Relaxed surfaces of LiAl5Sb4Te2 (C2)

Miller indices refer to the conventional cell with roughly a = 22.2 Å, b = 6.2 Å, c = 12.4 Å, beta = 124.0°. A slab's termination, or an adsorbate's site, needn't be the most stable one. Unless it was free, the lattice is the bulk crystal's, which may come from another functional.

A (50-2) slab (50 Al, 10 Li, 40 Sb and 20 Te atoms), relaxed in r2SCAN+rVV10:
120
Lattice="6.1406 0 0 0 52.4415 0 0 0 23.2522" pbc="T T F"
Te 4.445 26.258 6.64
Sb 4.389 17.663 6.666
Sb 4.647 13.369 7.009
Sb 4.84 21.96 6.958
Sb 4.654 0.322 7.103
Sb 4.588 4.706 7.059
Sb 4.607 8.95 7.079
Te 4.753 31.022 7.095
Te 4.767 35.271 7.108
Sb 4.696 44.235 7.129
Te 4.737 39.978 7.206
Sb 4.702 48.484 7.173
Li 3.327 28.63 7.337
Li 3.362 37.62 7.418
Al 3.556 24.15 7.603
Al 3.297 15.558 7.69
Al 3.463 19.809 7.671
Al 3.389 2.512 7.841
Al 3.434 11.175 7.775
Al 3.516 33.158 7.822
Al 3.246 6.822 7.931
Al 3.44 42.097 7.93
Al 3.385 46.366 7.982
Al 3.382 50.615 7.955
Li 5.929 26.557 8.923
Li 5.827 17.774 9.077
Te 1.424 28.769 9.236
Al 6.013 9.007 9.336
Al 6.037 13.36 9.268
Al 6.06 22.113 9.315
Te 1.488 24.31 9.278
Sb 1.473 37.557 9.309
Al 5.982 0.344 9.428
Al 5.918 4.705 9.38
Te 1.3 15.587 9.356
Te 1.47 19.912 9.443
Al 6.108 30.94 9.375
Sb 1.433 33.183 9.411
Al 6.058 35.439 9.443
Sb 1.359 2.534 9.517
Sb 1.424 11.191 9.462
Al 6.04 39.664 9.501
Al 6.002 44.126 9.481
Sb 1.389 41.915 9.563
Al 5.861 48.449 9.616
Sb 1.349 50.602 9.642
Sb 1.316 6.84 9.665
Sb 1.366 46.316 9.67
Sb 4.542 26.567 11.304
Al 2.942 28.689 11.418
Li 2.984 15.72 11.474
Sb 4.551 22.231 11.539
Al 3.007 24.439 11.518
Sb 4.515 30.893 11.521
Al 3.009 2.525 11.611
Al 2.985 11.288 11.626
Te 4.568 13.447 11.57
Te 4.552 17.941 11.557
Al 3.009 20.051 11.641
Al 3.016 33.106 11.565
Sb 4.456 35.347 11.591
Al 2.791 37.509 11.626
Sb 4.551 0.346 11.713
Te 4.552 4.636 11.695
Te 4.568 9.13 11.682
Sb 4.456 39.671 11.661
Al 3.016 41.912 11.687
Sb 4.515 44.125 11.731
Al 3.007 50.579 11.734
Li 2.984 6.857 11.778
Al 2.942 46.329 11.835
Sb 4.542 48.452 11.948
Sb 1.316 15.737 13.587
Sb 1.349 24.416 13.611
Al 5.861 26.569 13.636
Sb 1.366 28.702 13.582
Sb 1.359 20.042 13.736
Sb 1.389 33.103 13.689
Te 1.47 2.664 13.809
Sb 1.424 11.385 13.79
Al 5.982 22.233 13.824
Al 6.002 30.893 13.771
Al 6.04 35.354 13.751
Al 6.058 39.579 13.809
Sb 1.433 41.835 13.841
Al 6.06 0.464 13.937
Te 1.3 6.99 13.897
Al 6.013 13.57 13.916
Al 5.918 17.871 13.872
Sb 1.473 37.461 13.943
Al 6.108 44.078 13.877
Al 6.037 9.216 13.984
Te 1.424 46.249 14.016
Te 1.488 50.708 13.974
Li 5.827 4.803 14.175
Li 5.929 48.461 14.329
Al 3.246 15.755 15.321
Al 3.382 24.403 15.297
Al 3.385 28.653 15.27
Al 3.44 32.921 15.323
Al 3.389 20.064 15.411
Al 3.516 41.86 15.43
Al 3.434 11.402 15.477
Al 3.463 2.767 15.582
Al 3.297 7.019 15.562
Al 3.556 50.868 15.649
Li 3.362 37.398 15.834
Li 3.327 46.388 15.915
Te 4.737 35.04 16.046
Sb 4.654 22.254 16.149
Sb 4.702 26.534 16.079
Sb 4.696 30.783 16.123
Te 4.767 39.748 16.144
Sb 4.647 9.208 16.244
Sb 4.607 13.627 16.173
Sb 4.588 17.87 16.193
Te 4.753 43.996 16.157
Sb 4.84 0.617 16.294
Sb 4.389 4.914 16.586
Te 4.445 48.76 16.612

A (20-1) slab (10 Al, 2 Li, 8 Sb and 4 Te atoms), relaxed in r2SCAN+rVV10 with the first 10 atoms held:
24
Lattice="6.1406 0 0 -3.0703 11.1078 0 0 0 24.1688" pbc="T T F"
Al 0.035 2.444 10.17
Sb 1.531 4.584 10.408
Al -0.047 6.607 11.025
Sb 1.495 8.784 11.395
Al 0.011 10.942 11.836
Sb 4.513 2.023 12.205
Al 2.846 4.115 12.669
Sb -1.628 6.206 13.133
Al 3.081 8.396 13.502
Sb -1.575 10.554 13.943
Te 1.711 9.557 7.112
Te 4.851 2.699 7.875
Al 3.654 0.448 8.175
Li 3.364 4.9 8.474
Te -1.374 7.167 8.815
Al 3.112 9.128 9.267
Sb 1.518 0.236 9.727
Al -0.012 1.612 14.315
Al 0.44 6.052 14.716
Sb 1.515 3.694 15.022
Al 0.492 10.143 15.492
Li 4.111 3.499 15.76
Sb 1.817 7.936 15.887
Te 4.83 1.015 16.564

A (310) slab (30 Al, 6 Li, 24 Sb and 12 Te atoms), relaxed in r2SCAN+rVV10 with the first 24 atoms held:
72
Lattice="12.4325 0 0 6.1847 13.0073 0 0 0 25.3169" pbc="T T F"
Sb 14.038 4.43 11.491
Sb 7.757 8.66 11.546
Sb 7.745 12.992 11.476
Te 7.737 0.048 11.646
Al 3.006 2.216 11.593
Al 9.427 2.182 11.627
Sb 7.816 4.333 11.635
Al 9.336 6.525 11.586
Li 15.556 6.624 11.56
Te 13.856 8.709 11.569
Al 9.281 10.846 11.6
Li 15.494 10.821 11.699
Al 12.433 4.19 13.595
Al 0.043 0.033 13.666
Sb 4.617 2.231 13.744
Sb 10.872 6.407 13.732
Sb 10.86 10.813 13.735
Al 6.118 0.042 13.807
Sb 10.827 2.087 13.841
Al 6.216 4.371 13.776
Te 4.695 6.577 13.794
Al 12.39 8.597 13.774
Al 6.315 8.738 13.783
Te 17.194 10.836 13.784
Sb 7.652 8.595 6.949
Sb 7.575 12.973 6.897
Te 13.581 4.375 6.991
Sb 7.574 0.015 7.122
Sb 7.59 4.292 7.06
Te 13.822 8.786 7.255
Li 2.746 2.288 7.363
Li 15.185 6.417 7.546
Al 8.76 10.861 7.71
Al 8.892 6.467 7.808
Al 8.896 2.163 7.861
Al 15.127 10.921 7.95
Al 6.275 8.617 9.232
Al 6.272 12.866 9.156
Al 12.528 4.255 9.295
Al 6.203 0.044 9.381
Sb 10.961 2.07 9.449
Te 4.656 2.235 9.447
Al 6.328 4.372 9.392
Te 4.748 6.464 9.427
Al 12.34 8.701 9.403
Sb 10.819 10.881 9.436
Sb 10.933 6.437 9.458
Sb 17.143 10.744 9.541
Sb 14.047 4.313 15.781
Sb 14.066 8.774 15.85
Sb 7.872 13.003 15.806
Te 7.715 0.047 15.922
Sb 7.866 8.692 15.941
Al 3.196 2.192 16.015
Te 7.745 4.371 15.993
Al 9.431 6.515 15.978
Al 15.493 6.558 16.006
Al 9.453 10.851 16.014
Li 15.678 10.947 16.082
Li 9.416 2.155 16.174
Al 12.09 4.374 17.504
Al 12.011 8.597 17.454
Al 11.863 12.974 17.527
Al 12.233 0.028 17.574
Al 5.621 4.427 17.576
Al 5.815 8.69 17.563
Sb 10.689 6.439 18.344
Sb 4.48 2.185 18.37
Sb 4.397 6.617 18.363
Sb 10.714 10.756 18.37
Te 11.071 2.156 18.492
Te 17.231 10.922 18.49

A (21-2) slab (50 Al, 10 Li, 40 Sb and 20 Te atoms), relaxed in r2SCAN+rVV10 with the first 24 atoms held:
120
Lattice="17.4756 0 0 -0.0449 18.3683 0 0 0 23.2952" pbc="T T F"
Al 4.158 0.01 11.509
Sb 2.09 4.588 11.642
Te 10.947 4.569 11.595
Sb 15.2 4.617 11.638
Al 13.028 6.209 11.612
Sb 10.777 10.663 11.603
Sb 15.249 10.854 11.625
Al 4.404 12.273 11.633
Sb 6.394 16.91 11.602
Al -0.001 18.355 11.621
Al 13.076 0.011 11.691
Li 8.695 6.035 11.731
Al 17.399 6.124 11.691
Te 2.183 10.739 11.692
Sb 6.531 10.684 11.653
Al 12.967 12.18 11.657
Al 8.678 12.266 11.66
Li -0.021 12.354 11.694
Sb 2.047 16.719 11.705
Te 15.22 16.835 11.746
Sb 10.812 16.89 11.725
Al 8.636 0.035 11.765
Te 6.414 4.636 11.757
Al 4.264 6.117 11.787
Sb 15.169 16.791 6.654
Te 6.715 4.629 6.815
Sb 10.841 10.466 6.873
Sb 10.88 4.4 7.037
Sb 15.196 4.414 7.041
Sb 2.081 16.648 6.971
Sb 2.215 10.477 7.149
Sb 6.453 10.476 7.053
Sb 6.438 16.73 7.081
Te 1.991 4.452 7.252
Te 15.404 10.648 7.252
Li 4.407 5.817 7.418
Te 10.853 16.754 7.369
Li 12.97 11.973 7.564
Al 8.752 11.627 7.723
Al 17.306 17.913 7.653
Al 13.029 5.699 7.837
Al 8.721 5.81 7.754
Al 13.247 17.995 7.794
Al 17.3 5.686 7.907
Al 4.379 11.794 7.878
Al 4.174 18.004 7.85
Al 0.113 11.78 7.987
Al 8.552 17.949 7.988
Li 6.515 3.415 9.229
Al 10.716 9.288 9.206
Li 15.149 15.46 9.194
Sb 4.418 1.682 9.433
Al 15.272 3.137 9.395
Al 10.985 3.183 9.368
Sb 12.979 7.777 9.415
Al 6.564 9.195 9.387
Sb 8.62 13.741 9.421
Te 17.405 13.895 9.427
Al 2.095 15.448 9.362
Al 6.496 15.364 9.41
Sb 17.369 1.505 9.452
Al 2.123 2.981 9.452
Te 4.339 7.605 9.545
Al 2.187 9.196 9.481
Al 15.179 9.283 9.512
Te 13.003 13.825 9.549
Sb 4.276 13.861 9.486
Te 8.727 1.65 9.572
Sb 13.106 1.567 9.554
Sb 8.667 7.637 9.607
Sb 17.405 7.734 9.555
Al 10.814 15.221 9.623
Sb 4.221 1.561 13.719
Sb 17.444 1.569 13.764
Sb 8.701 1.726 13.806
Al 15.29 3.107 13.828
Sb 17.305 7.789 13.775
Al 14.982 9.256 13.753
Te 4.315 13.769 13.805
Sb 12.968 13.831 13.804
Sb 8.617 13.862 13.813
Al 6.4 15.379 13.811
Te 13.045 1.599 13.88
Al 6.406 3.08 13.919
Al 2.111 3.167 13.924
Sb 12.96 7.541 13.886
Te 8.673 7.663 13.902
Sb 4.245 7.762 13.895
Al 6.488 9.222 13.9
Al 10.934 9.23 13.873
Te 17.345 13.859 14.001
Al 15.165 15.307 14.033
Al 10.809 15.387 13.966
Li 10.862 3.39 14.12
Al 2.037 9.311 14.074
Li 2.118 15.362 14.109
Al 0.019 5.744 15.4
Al 8.791 11.794 15.428
Al 8.493 18.018 15.378
Al 4.267 5.692 15.514
Al 17.25 11.678 15.48
Al 13.007 11.79 15.471
Al 12.99 17.881 15.527
Al 4.257 17.999 15.464
Al 17.331 18.008 15.523
Al 8.563 5.674 15.654
Li 4.313 11.969 15.801
Li 12.958 5.889 16.001
Te 15.352 4.407 16.09
Te 6.636 10.551 16.15
Sb 15.084 10.423 16.208
Sb 6.371 16.616 16.204
Sb 2.094 4.43 16.292
Sb 6.381 4.371 16.287
Sb 10.868 10.496 16.263
Sb 1.988 10.651 16.267
Sb 15.193 16.681 16.339
Sb 10.714 16.777 16.252
Te 10.642 4.646 16.549
Te 2.059 17.001 16.467
